Relaxed structures from a DFT study of In on Si's site next to interstitial Si in Si (Fd-3m)

They can include metastable forms, forms that only their symmetry keeps from distorting, and reference structures, such as a clean host or a free molecule. Many lattices were held, and may come from another functional. Learned potentials proposed many of the starting structures, and made any amorphous part.

A supercell with the defect (1 In and 64 Si atoms, charge +1), relaxed in r2SCAN:
65
Lattice="10.8884 0 0 0 0 10.8885 0 -10.8885 0" pbc="T T T"
Si 0.691 -10.21 0.674
Si 6.224 -10.109 0.724
Si 3.408 -7.468 0.672
Si 8.882 -7.452 0.727
Si 0.632 -4.812 0.692
Si 6.123 -4.753 0.674
Si 8.865 -2.036 0.672
Si 3.084 -2.36 1
Si 4.764 -8.819 2.038
Si 10.226 -8.85 2.043
Si 2.041 -6.131 2.044
Si 7.484 -6.108 2.042
Si 10.202 -3.404 2.044
Si 7.514 -0.681 2.038
Si 4.769 -3.487 2.127
Si 1.957 -0.676 2.127
Si 3.408 -10.208 3.391
Si 8.858 -10.213 3.403
Si 0.681 -7.491 3.402
Si 6.119 -7.473 3.403
Si 8.841 -4.763 3.402
Si 6.125 -2.036 3.391
Si 3.393 -4.813 3.452
Si 0.631 -2.05 3.453
Si 2.04 -8.848 4.746
Si 7.505 -8.827 4.738
Si 7.485 -3.404 4.747
Si 4.77 -0.674 4.742
Si 4.769 -6.138 4.779
Si 10.216 -6.116 4.754
Si 2.04 -3.404 4.769
Si 10.194 -0.674 4.778
Si 0.68 -10.211 6.114
Si 6.137 -10.196 6.08
Si 3.356 -7.452 6.091
Si 8.856 -7.478 6.113
Si 0.681 -4.764 6.128
Si 6.122 -4.764 6.114
Si 8.881 -2.088 6.091
Si 3.41 -2.034 6.104
Si 4.768 -8.772 7.41
Si 7.562 -0.676 7.41
Si 10.232 -8.827 7.466
Si 2.039 -6.107 7.486
Si 7.506 -6.103 7.465
Si 4.765 -3.399 7.458
Si 10.226 -3.405 7.486
Si 2.045 -0.68 7.457
Si 3.359 -10.111 8.749
Si 6.221 -2.083 8.75
Si 8.892 -10.196 8.835
Si 6.136 -7.441 8.835
Si 3.408 -4.751 8.846
Si 8.858 -4.766 8.85
Si 0.693 -2.037 8.846
Si 0.678 -7.473 8.851
Si 5.924 -10.408 9.048
Si 2.042 -8.82 10.206
Si 7.563 -8.77 10.203
Si 4.768 -6.104 10.201
Si 10.195 -6.137 10.203
Si 1.957 -3.487 10.203
Si 7.512 -3.402 10.205
Si 10.23 -0.677 10.201
In 4.481 -0.962 10.495

A supercell with the defect (1 In and 64 Si atoms, charge +1), relaxed in HSE06:
65
Lattice="10.8884 0 0 0 0 10.8885 0 -10.8885 0" pbc="T T T"
Si 0.692 -10.21 0.673
Si 6.228 -10.105 0.721
Si 3.409 -7.468 0.671
Si 8.885 -7.448 0.73
Si 0.631 -4.813 0.691
Si 6.123 -4.752 0.673
Si 8.866 -2.036 0.671
Si 3.071 -2.373 1.013
Si 4.764 -8.819 2.036
Si 10.227 -8.85 2.043
Si 2.042 -6.13 2.042
Si 7.483 -6.106 2.042
Si 10.204 -3.402 2.043
Si 7.514 -0.681 2.036
Si 4.771 -3.489 2.128
Si 1.956 -0.673 2.129
Si 3.41 -10.208 3.391
Si 8.858 -10.213 3.403
Si 0.682 -7.49 3.402
Si 6.12 -7.474 3.403
Si 8.843 -4.763 3.402
Si 6.125 -2.035 3.391
Si 3.395 -4.814 3.453
Si 0.63 -2.049 3.453
Si 2.04 -8.849 4.745
Si 7.505 -8.828 4.738
Si 7.484 -3.404 4.745
Si 4.772 -0.673 4.743
Si 4.77 -6.138 4.778
Si 10.216 -6.116 4.754
Si 2.042 -3.403 4.768
Si 10.194 -0.673 4.778
Si 0.68 -10.211 6.114
Si 6.138 -10.195 6.083
Si 8.855 -7.478 6.114
Si 3.353 -7.45 6.088
Si 0.681 -4.763 6.127
Si 6.122 -4.764 6.115
Si 8.884 -2.091 6.088
Si 3.411 -2.033 6.104
Si 4.766 -8.763 7.401
Si 7.571 -0.678 7.401
Si 10.231 -8.827 7.466
Si 2.039 -6.106 7.487
Si 7.505 -6.103 7.466
Si 4.765 -3.397 7.458
Si 10.227 -3.406 7.487
Si 2.046 -0.679 7.457
Si 3.362 -10.107 8.744
Si 6.226 -2.08 8.745
Si 8.889 -10.196 8.835
Si 6.136 -7.445 8.835
Si 3.409 -4.751 8.846
Si 8.858 -4.766 8.85
Si 0.693 -2.035 8.846
Si 0.678 -7.474 8.85
Si 5.908 -10.425 9.065
Si 2.044 -8.82 10.205
Si 7.571 -8.762 10.206
Si 4.769 -6.104 10.2
Si 10.195 -6.137 10.202
Si 1.955 -3.489 10.202
Si 7.512 -3.4 10.205
Si 10.229 -0.676 10.2
In 4.467 -0.975 10.506

A supercell with the defect (1 In and 64 Si atoms, charge +1), relaxed in PBEsol:
65
Lattice="10.8884 0 0 0 0 10.8885 0 -10.8885 0" pbc="T T T"
Si 0.694 -10.206 0.669
Si 6.22 -10.114 0.718
Si 3.411 -7.466 0.669
Si 8.885 -7.45 0.738
Si 0.634 -4.811 0.691
Si 6.127 -4.751 0.669
Si 8.867 -2.035 0.67
Si 3.06 -2.385 1.024
Si 10.229 -8.852 2.045
Si 4.767 -8.817 2.035
Si 2.045 -6.127 2.04
Si 7.481 -6.105 2.045
Si 10.206 -3.4 2.041
Si 7.516 -0.679 2.035
Si 4.779 -3.489 2.128
Si 1.956 -0.666 2.128
Si 3.414 -10.204 3.389
Si 8.856 -10.213 3.405
Si 0.683 -7.488 3.399
Si 6.118 -7.474 3.407
Si 8.845 -4.761 3.399
Si 6.129 -2.031 3.389
Si 3.395 -4.813 3.452
Si 0.63 -2.046 3.453
Si 2.037 -8.85 4.742
Si 7.503 -8.828 4.742
Si 7.483 -3.407 4.742
Si 4.772 -0.672 4.742
Si 4.769 -6.139 4.783
Si 10.218 -6.115 4.751
Si 2.042 -3.401 4.764
Si 10.191 -0.672 4.782
Si 0.679 -10.21 6.115
Si 6.136 -10.198 6.09
Si 3.345 -7.451 6.089
Si 8.857 -7.477 6.113
Si 0.683 -4.762 6.125
Si 6.122 -4.765 6.116
Si 8.884 -2.1 6.089
Si 3.411 -2.033 6.102
Si 4.758 -8.768 7.405
Si 7.566 -0.688 7.405
Si 10.227 -8.828 7.467
Si 2.036 -6.105 7.488
Si 7.505 -6.106 7.466
Si 4.768 -3.396 7.456
Si 10.229 -3.409 7.489
Si 2.048 -0.677 7.455
Si 8.882 -10.199 8.836
Si 3.367 -10.117 8.755
Si 6.135 -7.452 8.836
Si 3.413 -4.751 8.841
Si 6.214 -2.075 8.757
Si 0.694 -2.032 8.842
Si 0.675 -7.474 8.852
Si 8.857 -4.768 8.851
Si 5.931 -10.401 9.043
Si 2.045 -8.818 10.202
Si 7.569 -8.765 10.212
Si 4.771 -6.104 10.198
Si 10.193 -6.138 10.205
Si 1.956 -3.489 10.193
Si 7.513 -3.398 10.202
Si 10.23 -0.674 10.199
In 4.466 -0.973 10.509

A supercell with the defect (1 In and 64 Si atoms, charge +1), relaxed in RPBE:
65
Lattice="10.8884 0 0 0 0 10.8885 0 -10.8885 0" pbc="T T T"
Si 0.694 -10.205 0.668
Si 6.223 -10.11 0.715
Si 3.411 -7.465 0.669
Si 8.886 -7.449 0.735
Si 0.631 -4.813 0.69
Si 6.128 -4.751 0.668
Si 8.867 -2.034 0.669
Si 3.041 -2.405 1.043
Si 10.229 -8.851 2.044
Si 4.767 -8.818 2.034
Si 2.045 -6.127 2.04
Si 7.483 -6.105 2.043
Si 10.205 -3.4 2.041
Si 7.515 -0.678 2.034
Si 4.78 -3.491 2.131
Si 1.953 -0.665 2.131
Si 3.414 -10.204 3.389
Si 8.857 -10.212 3.403
Si 0.683 -7.487 3.399
Si 6.12 -7.474 3.403
Si 8.844 -4.761 3.399
Si 6.129 -2.03 3.39
Si 3.397 -4.814 3.454
Si 0.629 -2.046 3.454
Si 2.039 -8.849 4.742
Si 7.504 -8.828 4.74
Si 7.484 -3.405 4.743
Si 4.772 -0.672 4.743
Si 4.772 -6.14 4.781
Si 10.217 -6.115 4.752
Si 2.042 -3.401 4.766
Si 10.192 -0.671 4.781
Si 0.68 -10.209 6.115
Si 6.137 -10.196 6.087
Si 8.857 -7.477 6.112
Si 3.35 -7.45 6.087
Si 0.683 -4.762 6.125
Si 6.123 -4.764 6.115
Si 8.885 -2.096 6.088
Si 3.412 -2.033 6.103
Si 4.762 -8.765 7.403
Si 7.568 -0.683 7.402
Si 10.229 -8.827 7.467
Si 2.038 -6.106 7.487
Si 7.506 -6.105 7.466
Si 4.768 -3.395 7.457
Si 10.229 -3.407 7.488
Si 2.049 -0.677 7.456
Si 8.884 -10.197 8.834
Si 3.369 -10.112 8.75
Si 6.137 -7.45 8.835
Si 3.413 -4.751 8.841
Si 8.857 -4.766 8.849
Si 6.219 -2.073 8.752
Si 0.694 -2.031 8.842
Si 0.677 -7.474 8.85
Si 5.919 -10.413 9.055
Si 2.046 -8.819 10.202
Si 7.571 -8.763 10.209
Si 4.772 -6.104 10.198
Si 10.193 -6.139 10.202
Si 1.953 -3.492 10.192
Si 7.513 -3.396 10.202
Si 10.229 -0.673 10.198
In 4.449 -0.99 10.524
